Relaxed surfaces of FePt2 (I4/mmm)

Miller indices refer to the conventional cell with roughly a = 2.8 Å, c = 11.5 Å. A slab's termination, or an adsorbate's site, needn't be the most stable one. Unless it was free, the lattice is the bulk crystal's, which may come from another functional.

A (110) slab (6 Fe and 12 Pt atoms, net moment 24.2 μB), relaxed in r2SCAN:
18
Lattice="3.8828 0 0 -1.9414 5.7198 0 0 0 23.9271" pbc="T T F"
Pt 1.941 1.8 7.149
Pt 0 3.919 7.149
Fe 0 0 7.158
Pt 0 1.798 9.049
Pt 1.941 3.922 9.049
Fe 1.941 0 9.069
Fe 0 0 10.971
Pt 1.941 1.796 11.001
Pt 0 3.924 11.001
Pt 0 1.796 12.926
Pt 1.941 3.924 12.926
Fe 1.941 0 12.956
Fe 0 0 14.858
Pt 1.941 1.798 14.878
Pt 0 3.922 14.878
Fe 1.941 0 16.769
Pt 0 1.8 16.778
Pt 1.941 3.919 16.778

A (102) slab (9 Fe and 18 Pt atoms, net moment 36 μB), relaxed in r2SCAN with the first 9 atoms held:
27
Lattice="2.7456 0 0 0 12.6893 0 0 0 24.9009" pbc="T T F"
Fe 1.373 4.562 10.823
Pt 0 2.343 11.28
Pt 1.373 12.532 11.603
Fe 0 10.313 12.06
Pt 1.373 8.094 12.518
Pt 0 5.594 12.841
Fe 1.373 3.374 13.298
Pt 0 1.155 13.755
Pt 1.373 11.344 14.078
Fe 0 12.546 7.374
Pt 1.373 10.4 7.546
Pt 0 7.99 7.952
Fe 1.373 5.788 8.405
Pt 0 3.623 8.764
Pt 1.373 1.182 9.058
Fe 0 11.542 9.567
Pt 1.373 9.305 10.079
Pt 0 6.781 10.396
Fe 0 9.146 14.576
Pt 1.373 6.929 14.95
Pt 0 4.371 15.264
Fe 1.373 2.104 15.914
Pt 0 12.575 16.195
Pt 1.373 10.157 16.608
Fe 0 7.978 16.928
Pt 1.373 5.805 17.391
Pt 0 3.383 17.716

A (111) slab (11 Fe and 22 Pt atoms, net moment 44.6 μB), relaxed in r2SCAN:
33
Lattice="3.8828 0 0 -1.9414 11.6032 0 0 0 24.3936" pbc="T T F"
Pt 0 3.975 7.231
Fe 1.941 5.621 7.569
Pt 0 7.398 7.78
Pt 1.941 9.455 8.104
Fe 0 11.27 8.412
Pt 0 1.444 8.62
Pt 1.941 3.462 9.024
Fe 0 5.306 9.402
Pt 1.941 7.095 9.667
Pt 0 9.18 9.992
Fe 1.941 10.952 10.246
Pt 1.941 1.107 10.558
Pt 0 3.192 10.931
Fe 1.941 4.987 11.227
Pt 0 6.763 11.574
Pt 1.941 8.877 11.917
Fe 0 10.629 12.197
Pt 0 0.777 12.477
Pt 1.941 2.892 12.82
Fe 0 4.667 13.167
Pt 1.941 6.462 13.463
Pt 0 8.548 13.836
Fe 1.941 10.305 14.147
Pt 1.941 0.474 14.402
Pt 0 2.559 14.726
Fe 1.941 4.349 14.991
Pt 0 6.192 15.37
Pt 1.941 8.21 15.773
Fe 0 9.987 15.982
Pt 0 0.199 16.289
Pt 1.941 2.256 16.614
Fe 0 4.033 16.824
Pt 1.941 5.679 17.163

A (321) slab (14 Fe and 28 Pt atoms, net moment 56.7 μB), relaxed in r2SCAN with the first 16 atoms held:
42
Lattice="6.0403 0 0 2.9203 9.3948 0 0 0 24.5971" pbc="T T F"
Pt 7.877 6.227 10.409
Pt 5.252 7.361 10.649
Fe 2.92 8.592 10.909
Pt 3.709 0.429 11.169
Pt 1.083 1.563 11.409
Fe 4.792 2.795 11.669
Pt 2.461 4.027 11.929
Pt 5.876 5.161 12.168
Fe 3.544 6.393 12.429
Pt 7.253 7.624 12.689
Pt 4.628 8.758 12.928
Fe 5.416 0.595 13.188
Pt 3.085 1.827 13.449
Pt 6.5 2.961 13.688
Fe 4.168 4.193 13.948
Pt 1.837 5.424 14.208
Fe 5.95 0.19 7.366
Pt 3.685 1.295 7.494
Pt 1.127 2.375 7.699
Fe 4.745 3.668 7.946
Pt 2.424 4.807 8.158
Pt 5.91 5.945 8.391
Fe 3.573 7.103 8.617
Pt 7.25 8.337 8.812
Pt 1.756 0.065 9.047
Fe 5.441 1.344 9.422
Pt 3.088 2.645 9.701
Pt 6.471 3.756 9.906
Fe 4.169 5.017 10.096
Pt 5.233 6.539 14.449
Fe 2.9 7.821 14.712
Pt 6.643 9.029 14.938
Pt 1.071 0.757 15.156
Fe 4.735 2.116 15.475
Pt 2.459 3.336 15.836
Pt 5.855 4.412 16.017
Fe 3.562 5.606 16.244
Pt 7.242 6.821 16.446
Pt 4.641 7.965 16.67
Fe 8.344 9.118 16.889
Pt 3.092 1.019 17.102
Pt 6.502 2.104 17.304

A (318) slab (14 Fe and 28 Pt atoms, net moment 56.2 μB), relaxed in r2SCAN:
42
Lattice="7.1806 0 0 -3.1494 8.0909 0 0 0 24.2549" pbc="T T F"
Pt 3.051 1.104 7.209
Fe 5.505 0.333 7.527
Pt -2.286 7.497 7.62
Pt 0.501 6.635 7.843
Fe 2.967 5.771 8.133
Pt -1.699 4.939 8.28
Pt 1.007 4.108 8.555
Fe 3.482 3.221 8.683
Pt 5.981 2.389 8.932
Pt 1.476 1.57 9.327
Fe 4.012 0.635 9.499
Pt 3.344 7.85 9.773
Pt -1.072 7.045 10.119
Fe 1.398 6.085 10.265
Pt 3.874 5.218 10.469
Pt -0.591 4.441 10.845
Fe 1.885 3.552 11.019
Pt 4.379 2.641 11.17
Pt -0.062 1.858 11.565
Fe 2.425 0.98 11.75
Pt 4.92 0.06 11.936
Pt -2.631 7.353 12.319
Fe -0.137 6.433 12.505
Pt 2.35 5.555 12.69
Pt 5.09 4.772 13.085
Fe 0.404 3.861 13.236
Pt 2.88 2.972 13.41
Pt 5.595 2.194 13.786
Fe 0.891 1.327 13.99
Pt 3.361 0.368 14.136
Pt 2.976 7.654 14.482
Fe -1.723 6.777 14.756
Pt 0.813 5.842 14.928
Pt 3.488 5.024 15.323
Fe -1.193 4.192 15.572
Pt 1.282 3.305 15.7
Pt 3.988 2.473 15.975
Fe 6.502 1.642 16.122
Pt 1.788 0.777 16.412
Pt 1.425 8.006 16.635
Fe 3.964 7.08 16.728
Pt -0.762 6.308 17.046

A (213) slab (18 Fe and 36 Pt atoms, net moment 72.8 μB), relaxed in r2SCAN:
54
Lattice="8.1632 0 0 -0.1477 9.0384 0 0 0 24.8024" pbc="T T F"
Pt 8.081 4.059 7.317
Pt 2.796 4.222 7.294
Fe 5.461 4.059 7.376
Pt 2.714 1.66 8.344
Pt 5.525 1.735 8.342
Pt 6.633 6.139 8.348
Pt 1.328 6.221 8.33
Fe 0.131 1.594 8.396
Fe 4.011 6.213 8.405
Fe 2.608 8.283 9.27
Pt 5.274 8.205 9.393
Pt -0.057 8.269 9.363
Pt 4.137 3.801 9.545
Fe 6.744 3.755 9.494
Pt 1.245 3.646 9.594
Fe 1.389 1.231 10.543
Pt 6.926 1.32 10.605
Pt 2.757 5.894 10.627
Pt 4.036 1.149 10.655
Pt 8.044 5.716 10.746
Fe 5.397 5.841 10.687
Pt 1.401 7.948 11.72
Pt 5.518 3.402 11.815
Fe 4.085 7.819 11.777
Pt 6.71 7.811 11.838
Pt 2.608 3.231 11.89
Fe -0.028 3.345 11.86
Fe 2.798 0.87 12.942
Pt 0.162 0.984 12.912
Pt 5.416 0.813 12.987
Pt 4.076 5.443 12.965
Fe 6.701 5.435 13.026
Pt 1.222 5.306 13.082
Pt 6.897 3.067 14.148
Fe 5.388 7.413 14.115
Pt 2.742 7.538 14.056
Pt 4.008 2.896 14.197
Pt 8.029 7.36 14.175
Fe 1.381 2.984 14.259
Pt 1.525 0.569 15.208
Pt 6.796 0.415 15.257
Fe 4.189 0.461 15.308
Pt 2.68 4.985 15.44
Pt 5.511 5.049 15.41
Fe 0.014 4.971 15.533
Fe 2.639 2.621 16.407
Fe 6.775 7.041 16.398
Pt 5.408 2.481 16.46
Pt 0.056 2.556 16.459
Pt 1.295 7.033 16.473
Pt 4.152 7.115 16.454
Fe 5.472 0.156 17.427
Pt 2.853 0.156 17.486
Pt 7.99 9.032 17.508

A (111) slab (22 Fe and 44 Pt atoms, net moment 89.8 μB), relaxed in r2SCAN:
66
Lattice="7.7657 0 0 -1.9414 11.6032 0 0 0 24.7473" pbc="T T F"
Fe -0.01 0.089 7.373
Pt 1.799 1.92 7.538
Pt 5.958 1.924 7.542
Pt 0.005 4.116 7.822
Pt 3.875 3.828 7.86
Fe 2.068 5.675 8.041
Fe 5.678 5.634 8.066
Pt -0.024 7.281 8.383
Pt 3.911 7.444 8.416
Pt 5.841 9.485 8.618
Pt 1.914 9.365 8.691
Fe 3.768 11.239 8.93
Fe 0.112 11.253 8.946
Pt 3.88 1.451 9.212
Pt -0.002 1.48 9.425
Pt 1.925 3.618 9.741
Pt 5.845 3.604 9.749
Fe -0.012 5.334 10.069
Fe 3.904 5.322 10.058
Pt 1.947 7.038 10.289
Pt 5.824 7.08 10.309
Pt -0.014 9.15 10.552
Pt 3.885 9.191 10.574
Fe 1.921 10.944 10.814
Fe 5.838 10.929 10.875
Pt 1.972 1.13 11.203
Pt 5.788 1.107 11.198
Pt 3.888 3.212 11.636
Pt 0.004 3.237 11.672
Fe 2 4.993 11.97
Fe 5.79 4.994 12.002
Pt 0.002 6.739 12.24
Pt 3.892 6.778 12.251
Pt 1.933 8.841 12.496
Pt 5.822 8.879 12.507
Fe 0.034 10.624 12.745
Fe 3.824 10.625 12.778
Pt -0.004 0.778 13.075
Pt 3.878 0.803 13.111
Pt 1.978 2.908 13.549
Pt 5.794 2.885 13.544
Fe -0.014 4.689 13.872
Fe 3.903 4.674 13.934
Pt 1.94 6.427 14.173
Pt 5.838 6.469 14.195
Pt 0 8.538 14.438
Pt 3.877 8.581 14.459
Fe 1.921 10.296 14.689
Fe 5.836 10.284 14.678
Pt 1.921 0.411 14.999
Pt 5.84 0.397 15.007
Pt 0.002 2.535 15.322
Pt 3.886 2.564 15.535
Fe 2.057 4.379 15.818
Fe 5.712 4.365 15.801
Pt -0.017 6.133 16.129
Pt 3.91 6.253 16.057
Pt 1.913 8.174 16.331
Pt 5.849 8.337 16.364
Fe 3.757 9.943 16.707
Fe 0.146 9.984 16.681
Pt 3.891 0.187 16.887
Pt 5.819 11.502 16.925
Pt 1.808 2.091 17.206
Pt 5.966 2.095 17.209
Fe 0.01 3.926 17.375
